Relaxed crystal structures

CoSi2Bi (P4/nmm), relaxed in r2SCAN+rVV10:
{"group": "P4/nmm", "origin": 2, "cell": {"a": 3.714, "c": 10.354}, "sites": [["Co", "2c", 0.25, 0.25, 0.028], ["Si", "4f", 0.75, 0.25, 0.1491], ["Bi", "2c", 0.25, 0.25, 0.6366]]}

CoSi2Bi (P-3m1), relaxed in r2SCAN+rVV10:
{"group": "P-3m1", "cell": {"a": 3.761, "c": 11.919}, "sites": [["Co", "2d", "1/3", "2/3", 0.1305], ["Si", "2d", "2/3", "1/3", 0.0609], ["Si", "2c", 0, 0, 0.1824], ["Bi", "2d", "1/3", "2/3", 0.3528]]}

CoSi2Bi (P-3), relaxed in r2SCAN+rVV10:
{"group": "P-3", "cell": {"a": 7.512, "c": 30.54}, "sites": [["Co", "1a", 0, 0, 0], ["Co", "3e", 0.5, 0, 0], ["Co", "2d", "2/3", "1/3", 0.1005], ["Co", "6g", 0.1665, 0.3331, 0.1003], ["Co", "2d", "1/3", "2/3", 0.2016], ["Co", "6g", 0.3333, 0.1668, 0.2023], ["Si", "2d", "2/3", "1/3", 0.025], ["Si", "6g", 0.1667, 0.3333, 0.0249], ["Si", "2c", 0, 0, 0.0751], ["Si", "6g", 0.5001, 0, 0.0752], ["Si", "2d", "1/3", "2/3", 0.1256], ["Si", "6g", 0.3333, 0.1667, 0.1258], ["Si", "2d", "2/3", "1/3", 0.1744], ["Si", "6g", 0.1666, 0.3331, 0.1743], ["Si", "2c", 0, 0, 0.2218], ["Si", "6g", 0.4996, -0.0002, 0.2214], ["Bi", "2d", "1/3", "2/3", 0.2887], ["Bi", "6g", 0.3317, 0.1694, 0.2894], ["Bi", "2c", 0, 0, 0.3997], ["Bi", "2d", "2/3", "1/3", 0.3985], ["Bi", "2d", "1/3", "2/3", 0.4046], ["Bi", "6g", 0.3353, 0.0098, 0.4566]]}

CoSi2Bi (Pmmn), relaxed in r2SCAN+rVV10:
{"group": "Pmmn", "origin": 2, "cell": {"a": 3.902, "b": 3.852, "c": 9.799}, "sites": [["Co", "2a", 0.25, 0.25, 0.1344], ["Si", "2b", 0.25, 0.75, 0.0039], ["Si", "2b", 0.25, 0.75, 0.7549], ["Bi", "2b", 0.25, 0.75, 0.3424]]}

CoSi2Bi (Immm), relaxed in r2SCAN+rVV10:
{"group": "Immm", "cell": {"a": 9.535, "b": 7.726, "c": 8.395}, "sites": [["Co", "8k", 0.25, 0.25, 0.25], ["Bi", "8l", 0, 0.3017, 0.1818], ["Si", "8m", 0.1428, 0, 0.3539], ["Si", "8n", 0.2886, 0.1601, 0]]}

CoSi2Bi (P-1), relaxed in r2SCAN+rVV10:
{"group": "P-1", "cell": {"a": 6.508, "b": 6.507, "c": 35.882, "alpha": 92.55, "beta": 92.21, "gamma": 119.92}, "sites": [["Si", "2i", 0.6766, 0.0105, 0.0217], ["Si", "2i", 0.0096, 0.6768, 0.0217], ["Si", "2i", 0.3433, 0.3435, 0.0218], ["Co", "2i", 0.3521, 0.0194, 0.0426], ["Co", "2i", 0.0192, 0.3532, 0.0426], ["Co", "2i", 0.6854, 0.6866, 0.0426], ["Si", "2i", 0.0285, 0.0298, 0.0644], ["Si", "2i", 0.3618, 0.6965, 0.0646], ["Si", "2i", 0.6951, 0.3631, 0.0643], ["Si", "2i", 0.3808, 0.0498, 0.1068], ["Si", "2i", 0.0475, 0.3832, 0.1068], ["Si", "2i", 0.7141, 0.7169, 0.1068], ["Co", "2i", 0.0573, 0.06, 0.1288], ["Co", "2i", 0.3903, 0.7264, 0.1288], ["Co", "2i", 0.7236, 0.3935, 0.1286], ["Si", "2i", 0.7333, 0.0701, 0.1504], ["Si", "2i", 0.0665, 0.7363, 0.1505], ["Si", "2i", 0.4002, 0.4032, 0.1505], ["Si", "2i", 0.0855, 0.0897, 0.1919], ["Si", "2i", 0.4182, 0.7561, 0.1919], ["Si", "2i", 0.7518, 0.4231, 0.1919], ["Co", "2i", 0.7641, 0.102, 0.2155], ["Co", "2i", 0.0945, 0.7677, 0.216], ["Co", "2i", 0.4285, 0.4322, 0.216], ["Si", "2i", 0.4351, 0.1073, 0.2314], ["Si", "2i", 0.1026, 0.4405, 0.2314], ["Si", "2i", 0.7698, 0.7754, 0.2312], ["Bi", "2i", 0.7508, 0.1035, 0.2902], ["Bi", "2i", 0.1616, 0.7892, 0.2907], ["Bi", "2i", 0.4791, 0.5175, 0.2908], ["Bi", "2i", 0.1648, 0.1885, 0.3671], ["Bi", "2i", 0.6809, 0.2903, 0.3852], ["Bi", "2i", 0.3613, 0.6566, 0.4186], ["Bi", "2i", 0.9623, 0.794, 0.4226], ["Bi", "2i", 0.1945, 0.3289, 0.4835], ["Bi", "2i", 0.6639, 0.1974, 0.4688]]}

CoSi2Bi (P-1), relaxed in r2SCAN+rVV10:
{"group": "P-1", "cell": {"a": 7.519, "b": 7.518, "c": 30.449, "alpha": 92.37, "beta": 85.26, "gamma": 120.01}, "sites": [["Co", "1a", 0, 0, 0], ["Co", "1d", 0.5, 0, 0], ["Co", "1c", 0, 0.5, 0], ["Co", "1e", 0.5, 0.5, 0], ["Co", "2i", 0.1331, 0.3336, 0.101], ["Co", "2i", 0.6335, 0.3336, 0.1009], ["Co", "2i", 0.1332, 0.834, 0.101], ["Co", "2i", 0.6326, 0.8331, 0.101], ["Co", "2i", 0.267, 0.1683, 0.2034], ["Co", "2i", 0.7653, 0.1655, 0.2033], ["Co", "2i", 0.2642, 0.6671, 0.2034], ["Co", "2i", 0.7658, 0.6671, 0.2032], ["Si", "2i", 0.1584, 0.3335, 0.025], ["Si", "2i", 0.6584, 0.3335, 0.025], ["Si", "2i", 0.1584, 0.8335, 0.025], ["Si", "2i", 0.6584, 0.8336, 0.025], ["Si", "2i", 0.4749, 0.0001, 0.0756], ["Si", "2i", 0.9746, 0.0002, 0.0756], ["Si", "2i", 0.4748, 0.4998, 0.0756], ["Si", "2i", 0.9752, 0.5004, 0.0756], ["Si", "2i", 0.2917, 0.1673, 0.1264], ["Si", "2i", 0.7912, 0.1665, 0.1264], ["Si", "2i", 0.2909, 0.667, 0.1264], ["Si", "2i", 0.7913, 0.667, 0.1264], ["Si", "2i", 0.1083, 0.3336, 0.1753], ["Si", "2i", 0.608, 0.3333, 0.1753], ["Si", "2i", 0.1086, 0.8338, 0.1754], ["Si", "2i", 0.6082, 0.834, 0.1754], ["Si", "2i", 0.4254, 0.0001, 0.2232], ["Si", "2i", 0.9282, 0.0002, 0.2223], ["Si", "2i", 0.4266, 0.5033, 0.2221], ["Si", "2i", 0.9232, 0.4979, 0.2222], ["Bi", "2i", 0.2624, 0.1986, 0.291], ["Bi", "2i", 0.7373, 0.1414, 0.2909], ["Bi", "2i", 0.2064, 0.6602, 0.291], ["Bi", "2i", 0.738, 0.6684, 0.2911], ["Bi", "2i", 0.0264, -0.007, 0.4002], ["Bi", "2i", 0.6988, 0.343, 0.4003], ["Bi", "2i", 0.377, 0.6662, 0.4004], ["Bi", "2i", 0.3489, -0.0009, 0.4548], ["Bi", "2i", 0.0142, 0.3342, 0.4546], ["Bi", "2i", 0.6831, 0.6693, 0.4594]]}

CoSi2Bi (P21/m), relaxed in r2SCAN+rVV10:
{"group": "P2_1/m", "cell": {"a": 6.512, "b": 3.762, "c": 58.256, "beta": 89.87}, "sites": [["Co", "2e", 0.5827, 0.25, 0.0262], ["Co", "2e", 0.0827, 0.75, 0.0262], ["Co", "2e", 0.248, 0.25, 0.0787], ["Co", "2e", 0.748, 0.75, 0.0787], ["Co", "2e", 0.9133, 0.25, 0.1311], ["Co", "2e", 0.4133, 0.75, 0.1311], ["Co", "2e", 0.5788, 0.25, 0.1838], ["Co", "2e", 0.0788, 0.75, 0.1838], ["Co", "2e", 0.2445, 0.25, 0.2371], ["Co", "2e", 0.7444, 0.75, 0.2371], ["Si", "2e", 0.9163, 0.25, 0.0132], ["Si", "2e", 0.4163, 0.75, 0.0132], ["Si", "2e", 0.2491, 0.25, 0.0393], ["Si", "2e", 0.7491, 0.75, 0.0393], ["Si", "2e", 0.5815, 0.25, 0.0656], ["Si", "2e", 0.0815, 0.75, 0.0656], ["Si", "2e", 0.9144, 0.25, 0.0917], ["Si", "2e", 0.4144, 0.75, 0.0917], ["Si", "2e", 0.247, 0.25, 0.1182], ["Si", "2e", 0.747, 0.75, 0.1182], ["Si", "2e", 0.5796, 0.25, 0.1443], ["Si", "2e", 0.0796, 0.75, 0.1443], ["Si", "2e", 0.9125, 0.25, 0.1705], ["Si", "2e", 0.4125, 0.75, 0.1705], ["Si", "2e", 0.2452, 0.25, 0.1971], ["Si", "2e", 0.7452, 0.75, 0.1971], ["Si", "2e", 0.5781, 0.25, 0.2226], ["Si", "2e", 0.0781, 0.75, 0.2226], ["Si", "2e", 0.9107, 0.25, 0.2473], ["Si", "2e", 0.4113, 0.75, 0.2473], ["Bi", "2e", 0.2419, 0.25, 0.2827], ["Bi", "2e", 0.7452, 0.75, 0.2829], ["Bi", "2e", 0.9888, 0.25, 0.3398], ["Bi", "2e", 0.5237, 0.25, 0.3394], ["Bi", "2e", 0.0202, 0.75, 0.3825], ["Bi", "2e", 0.4897, 0.75, 0.3824], ["Bi", "2e", 0.9847, 0.25, 0.4313], ["Bi", "2e", 0.5203, 0.25, 0.4309], ["Bi", "2e", 0.0177, 0.75, 0.4765], ["Bi", "2e", 0.4851, 0.75, 0.4767]]}

Co5Si10Bi2 (P-3m1), no spin, relaxed in r2SCAN+rVV10:
{"group": "P-3m1", "cell": {"a": 3.752, "c": 21.164}, "sites": [["Co", "1a", 0, 0, 0], ["Co", "2d", "1/3", "2/3", 0.1448], ["Co", "2d", "2/3", "1/3", 0.2918], ["Si", "2d", "1/3", "2/3", 0.036], ["Si", "2c", 0, 0, 0.1085], ["Si", "2d", "2/3", "1/3", 0.1817], ["Si", "2d", "1/3", "2/3", 0.2516], ["Si", "2c", 0, 0, 0.3201], ["Bi", "2d", "2/3", "1/3", 0.417]]}

CoSi2Bi (P21/c), relaxed in r2SCAN+rVV10:
{"group": "P2_1/c", "cell": {"a": 47.017, "b": 3.755, "c": 6.496, "beta": 93.26}, "sites": [["Co", "4e", 0.0327, 0, 0.3465], ["Co", "4e", 0.0977, 0.0001, 0.0394], ["Co", "4e", 0.1632, 0.5005, 0.2325], ["Co", "4e", 0.2295, 0.0013, 0.4263], ["Si", "4e", 0.0163, 0, 0.6731], ["Si", "4e", 0.0488, 0, 0.0197], ["Si", "4e", 0.0817, 0.5001, 0.8663], ["Si", "4e", 0.1142, 0.5, 0.2127], ["Si", "4e", 0.1467, 0.0004, 0.0591], ["Si", "4e", 0.1798, 0.0003, 0.406], ["Si", "4e", 0.2113, 0.4999, 0.2522], ["Si", "4e", 0.2421, 0.5028, 0.5982], ["Bi", "4e", 0.2863, 0.0289, 0.4497], ["Bi", "4e", 0.3577, 0.7513, 0.7478], ["Bi", "4e", 0.4109, 0.2497, 0.7765], ["Bi", "4e", 0.4725, 0.7509, 0.7283]]}
